Relaxed structures: CsPSSe2

A uniaxial stress strained CsPSSe2 along [100]. Positive strain is tensile. Indices refer to the conventional cell of the ordered crystal (Immm). The atoms and the rest of the lattice relaxed, so that the only stress is the imposed one.

CsPSSe2 (Immm), relaxed in PBEsol+D3(BJ) (GPAW) (doubtful: it relaxed to a cell whose proportions differ from the given one's by over 8%):
{"group": "Immm", "cell": {"a": 7.058, "b": 8.389, "c": 9.368}, "sites": [["Cs", "4g", 0, 0.2694, 0], ["P", "4i", 0, 0, 0.3414], ["S", "4h", 0, 0.1867, 0.5], ["Se", "8m", 0.2402, 0.5, 0.2764]]}

CsPSSe2 (Immm), relaxed in r2SCAN+SOC (our DFT code):
{"group": "Immm", "cell": {"a": 7.436, "b": 9.349, "c": 9.795}, "sites": [["Cs", "4g", 0, 0.2622, 0], ["P", "4i", 0, 0, 0.3473], ["S", "4h", 0, 0.1661, 0.5], ["Se", "8m", 0.2457, 0, 0.2355]]}

CsPSSe2 (Immm), relaxed in MS1 (VASP):
{"group": "Immm", "cell": {"a": 7.604, "b": 9.685, "c": 9.975}, "sites": [["Cs", "4g", 0, 0.2586, 0], ["P", "4i", 0, 0, 0.3506], ["S", "4h", 0, 0.1584, 0.5], ["Se", "8m", 0.2406, 0, 0.2395]]}

CsPSSe2 (Immm), -1.6% uniaxial strain along [100], relaxed in HSE06 (our DFT code):
{"group": "Immm", "cell": {"a": 7.415, "b": 9.661, "c": 9.905}, "sites": [["Cs", "4g", 0, 0.2576, 0], ["P", "4i", 0, 0, 0.3498], ["S", "4h", 0, 0.1594, 0.5], ["Se", "8m", 0.2457, 0, 0.2391]]}

CsPSSe2 (Immm), -1.6% uniaxial strain along [100], relaxed in PBEsol (our DFT code):
{"group": "Immm", "cell": {"a": 7.14, "b": 9.125, "c": 9.65}, "sites": [["Cs", "4g", 0, 0.2615, 0], ["P", "4i", 0, 0, 0.3455], ["S", "4h", 0, 0.1708, 0.5], ["Se", "8m", 0.2432, 0.5, 0.2677]]}

CsPSSe2 (Immm), -1.6% uniaxial strain along [100], relaxed in r2SCAN (our DFT code):
{"group": "Immm", "cell": {"a": 7.318, "b": 9.379, "c": 9.813}, "sites": [["Cs", "4g", 0, 0.2607, 0], ["P", "4i", 0, 0, 0.3474], ["S", "4h", 0, 0.1655, 0.5], ["Se", "8m", 0.2496, 0, 0.236]]}

CsPSSe2 (Immm), -1.6% uniaxial strain along [100], relaxed in r2SCAN+SOC (our DFT code):
{"group": "Immm", "cell": {"a": 7.318, "b": 9.377, "c": 9.813}, "sites": [["Cs", "4g", 0, 0.2607, 0], ["P", "4i", 0, 0, 0.3474], ["S", "4h", 0, 0.1656, 0.5], ["Se", "8m", 0.2496, 0, 0.236]]}

CsPSSe2 (Immm), -1.6% uniaxial strain along [100], relaxed in MS1 (VASP):
{"group": "Immm", "cell": {"a": 7.481, "b": 9.717, "c": 9.991}, "sites": [["Cs", "4g", 0, 0.2574, 0], ["P", "4i", 0, 0, 0.3507], ["S", "4h", 0, 0.1578, 0.5], ["Se", "8m", 0.2446, 0, 0.24]]}

CsPSSe2 (Immm), -0.8% uniaxial strain along [100], relaxed in HSE06 (our DFT code):
{"group": "Immm", "cell": {"a": 7.475, "b": 9.647, "c": 9.898}, "sites": [["Cs", "4g", 0, 0.2582, 0], ["P", "4i", 0, 0, 0.3497], ["S", "4h", 0, 0.1597, 0.5], ["Se", "8m", 0.2437, 0, 0.2389]]}

CsPSSe2 (Immm), -0.8% uniaxial strain along [100], relaxed in PBEsol (our DFT code):
{"group": "Immm", "cell": {"a": 7.198, "b": 9.114, "c": 9.641}, "sites": [["Cs", "4g", 0, 0.2622, 0], ["P", "4i", 0, 0, 0.3455], ["S", "4h", 0, 0.1711, 0.5], ["Se", "8m", 0.2452, 0.5, 0.268]]}

CsPSSe2 (Immm), -0.8% uniaxial strain along [100], relaxed in r2SCAN (our DFT code):
{"group": "Immm", "cell": {"a": 7.378, "b": 9.365, "c": 9.804}, "sites": [["Cs", "4g", 0, 0.2615, 0], ["P", "4i", 0, 0, 0.3474], ["S", "4h", 0, 0.1658, 0.5], ["Se", "8m", 0.2476, 0, 0.2358]]}

CsPSSe2 (Immm), -0.8% uniaxial strain along [100], relaxed in r2SCAN+SOC (our DFT code):
{"group": "Immm", "cell": {"a": 7.378, "b": 9.363, "c": 9.804}, "sites": [["Cs", "4g", 0, 0.2615, 0], ["P", "4i", 0, 0, 0.3473], ["S", "4h", 0, 0.1658, 0.5], ["Se", "8m", 0.2477, 0, 0.2357]]}

CsPSSe2 (Immm), -0.8% uniaxial strain along [100], relaxed in MS1 (VASP):
{"group": "Immm", "cell": {"a": 7.541, "b": 9.702, "c": 9.984}, "sites": [["Cs", "4g", 0, 0.258, 0], ["P", "4i", 0, 0, 0.3507], ["S", "4h", 0, 0.1581, 0.5], ["Se", "8m", 0.2426, 0, 0.2398]]}

CsPSSe2 (Immm), +0.8% uniaxial strain along [100], relaxed in HSE06 (our DFT code):
{"group": "Immm", "cell": {"a": 7.595, "b": 9.622, "c": 9.883}, "sites": [["Cs", "4g", 0, 0.2593, 0], ["P", "4i", 0, 0, 0.3497], ["S", "4h", 0, 0.1601, 0.5], ["Se", "8m", 0.2398, 0, 0.2384]]}

CsPSSe2 (Immm), +0.8% uniaxial strain along [100], relaxed in PBEsol (our DFT code):
{"group": "Immm", "cell": {"a": 7.314, "b": 9.096, "c": 9.627}, "sites": [["Cs", "4g", 0, 0.2634, 0], ["P", "4i", 0, 0, 0.3454], ["S", "4h", 0, 0.1715, 0.5], ["Se", "8m", 0.2493, 0.5, 0.2684]]}

CsPSSe2 (Immm), +0.8% uniaxial strain along [100], relaxed in r2SCAN (our DFT code):
{"group": "Immm", "cell": {"a": 7.497, "b": 9.339, "c": 9.786}, "sites": [["Cs", "4g", 0, 0.2628, 0], ["P", "4i", 0, 0, 0.3473], ["S", "4h", 0, 0.1663, 0.5], ["Se", "8m", 0.2437, 0, 0.2353]]}

CsPSSe2 (Immm), +0.8% uniaxial strain along [100], relaxed in r2SCAN+SOC (our DFT code):
{"group": "Immm", "cell": {"a": 7.497, "b": 9.337, "c": 9.787}, "sites": [["Cs", "4g", 0, 0.2629, 0], ["P", "4i", 0, 0, 0.3473], ["S", "4h", 0, 0.1664, 0.5], ["Se", "8m", 0.2438, 0, 0.2353]]}

CsPSSe2 (Immm), +0.8% uniaxial strain along [100], relaxed in MS1 (VASP):
{"group": "Immm", "cell": {"a": 7.663, "b": 9.671, "c": 9.969}, "sites": [["Cs", "4g", 0, 0.2592, 0], ["P", "4i", 0, 0, 0.3507], ["S", "4h", 0, 0.1586, 0.5], ["Se", "8m", 0.2387, 0, 0.2393]]}

CsPSSe2 (Immm), +1.6% uniaxial strain along [100], relaxed in HSE06 (our DFT code):
{"group": "Immm", "cell": {"a": 7.656, "b": 9.609, "c": 9.877}, "sites": [["Cs", "4g", 0, 0.2596, 0], ["P", "4i", 0, 0, 0.3497], ["S", "4h", 0, 0.1604, 0.5], ["Se", "8m", 0.2379, 0, 0.2382]]}

CsPSSe2 (Immm), +1.6% uniaxial strain along [100], relaxed in PBEsol (our DFT code):
{"group": "Immm", "cell": {"a": 7.372, "b": 9.086, "c": 9.62}, "sites": [["Cs", "4g", 0, 0.264, 0], ["P", "4i", 0, 0, 0.3454], ["S", "4h", 0, 0.1717, 0.5], ["Se", "8m", 0.2486, 0, 0.2313]]}

CsPSSe2 (Immm), +1.6% uniaxial strain along [100], relaxed in r2SCAN (our DFT code):
{"group": "Immm", "cell": {"a": 7.556, "b": 9.326, "c": 9.779}, "sites": [["Cs", "4g", 0, 0.2635, 0], ["P", "4i", 0, 0, 0.3472], ["S", "4h", 0, 0.1666, 0.5], ["Se", "8m", 0.2418, 0, 0.2351]]}

CsPSSe2 (Immm), +1.6% uniaxial strain along [100], relaxed in PBEsol+D3(BJ) (GPAW) (doubtful: it relaxed to a cell whose proportions differ from the given one's by over 8%):
{"group": "Immm", "cell": {"a": 7.171, "b": 8.378, "c": 9.35}, "sites": [["Cs", "4g", 0, 0.2708, 0], ["P", "4i", 0, 0, 0.3413], ["S", "4h", 0, 0.1871, 0.5], ["Se", "8m", 0.2441, 0.5, 0.2768]]}

CsPSSe2 (Immm), +1.6% uniaxial strain along [100], relaxed in r2SCAN+SOC (our DFT code):
{"group": "Immm", "cell": {"a": 7.556, "b": 9.325, "c": 9.779}, "sites": [["Cs", "4g", 0, 0.2635, 0], ["P", "4i", 0, 0, 0.3472], ["S", "4h", 0, 0.1666, 0.5], ["Se", "8m", 0.2419, 0, 0.235]]}

CsPSSe2 (Immm), +1.6% uniaxial strain along [100], relaxed in MS1 (VASP):
{"group": "Immm", "cell": {"a": 7.724, "b": 9.657, "c": 9.963}, "sites": [["Cs", "4g", 0, 0.2598, 0], ["P", "4i", 0, 0, 0.3506], ["S", "4h", 0, 0.1589, 0.5], ["Se", "8m", 0.2368, 0, 0.2391]]}

CsPSSe2 (Immm), +1.6% uniaxial strain along [100], other dimensions held, relaxed in HSE06 (our DFT code):
{"group": "Immm", "cell": {"a": 7.656, "b": 9.632, "c": 9.888}, "sites": [["Cs", "4g", 0, 0.2594, 0], ["P", "4i", 0, 0, 0.3498], ["S", "4h", 0, 0.16, 0.5], ["Se", "8m", 0.2379, 0, 0.2385]]}

CsPSSe2 (Immm), +1.6% uniaxial strain along [100], other dimensions held, relaxed in PBEsol (our DFT code):
{"group": "Immm", "cell": {"a": 7.372, "b": 9.105, "c": 9.633}, "sites": [["Cs", "4g", 0, 0.2637, 0], ["P", "4i", 0, 0, 0.3456], ["S", "4h", 0, 0.1713, 0.5], ["Se", "8m", 0.2487, 0, 0.2317]]}

CsPSSe2 (Immm), +1.6% uniaxial strain along [100], other dimensions held, relaxed in r2SCAN (our DFT code):
{"group": "Immm", "cell": {"a": 7.556, "b": 9.35, "c": 9.796}, "sites": [["Cs", "4g", 0, 0.2629, 0], ["P", "4i", 0, 0, 0.3475], ["S", "4h", 0, 0.1661, 0.5], ["Se", "8m", 0.2418, 0, 0.2356]]}

CsPSSe2 (Immm), +1.6% uniaxial strain along [100], other dimensions held, relaxed in r2SCAN+SOC (our DFT code):
{"group": "Immm", "cell": {"a": 7.556, "b": 9.351, "c": 9.795}, "sites": [["Cs", "4g", 0, 0.2631, 0], ["P", "4i", 0, 0, 0.3474], ["S", "4h", 0, 0.1661, 0.5], ["Se", "8m", 0.2419, 0, 0.2354]]}

CsPSSe2 (Immm), +1.6% uniaxial strain along [100], other dimensions held, relaxed in MS1 (VASP):
{"group": "Immm", "cell": {"a": 7.724, "b": 9.687, "c": 9.976}, "sites": [["Cs", "4g", 0, 0.2597, 0], ["P", "4i", 0, 0, 0.3508], ["S", "4h", 0, 0.1584, 0.5], ["Se", "8m", 0.2369, 0, 0.2394]]}

CsPSSe2 (Immm), +1.6% uniaxial strain along [100], other dimensions held, relaxed in ωB97X (VASP):
{"group": "Immm", "cell": {"a": 7.517, "b": 9.332, "c": 9.788}, "sites": [["Cs", "4g", 0, 0.2618, 0], ["P", "4i", 0, 0, 0.3498], ["S", "4h", 0, 0.1638, 0.5], ["Se", "8m", 0.2423, 0, 0.2376]]}
